Relaxed surfaces of AgAlSnSe4 (I-4)

Miller indices refer to the conventional cell with roughly a = 5.8 Å, c = 10.8 Å. A slab's termination, or an adsorbate's site, needn't be the most stable one. Unless it was free, the lattice is the bulk crystal's, which may come from another functional.

A (121) slab (4 Ag, 4 Al, 16 Se and 4 Sn atoms), relaxed in r2SCAN+rVV10 with the first 10 atoms held:
28
Lattice="6.7923 0 0 0.9136 10.7279 0 0 0 24.3435" pbc="T T F"
Se 0.878 9.996 10.417
Ag 5.137 9.32 10.731
Se 5.562 3.27 10.961
Se 5.032 6.901 11.783
Sn 2.569 6.286 12.014
Se 3.026 0.319 12.33
Al 1.741 10.134 12.655
Se 2.533 3.928 12.982
Ag 6.792 3.253 13.296
Se 1.338 7.93 13.525
Se 5.359 0.864 7.266
Se 5.269 6.738 7.945
Se 2.204 1.877 8.338
Al 4.515 10.649 8.482
Se 3.687 8.397 8.645
Sn 6.656 1.553 9.342
Se 1.572 5.724 9.718
Al 5.972 5.627 10.016
Ag 2.944 3.24 10.392
Se 6.662 0.825 14.286
Sn 4.204 0.072 14.672
Se 5.772 5.045 14.917
Al 3.645 4.053 15.206
Ag 3.151 7.534 15.357
Se 5.35 8.642 15.794
Se 3.268 1.915 16.163
Sn 0.405 3.602 16.625
Se 2.385 5.381 16.695
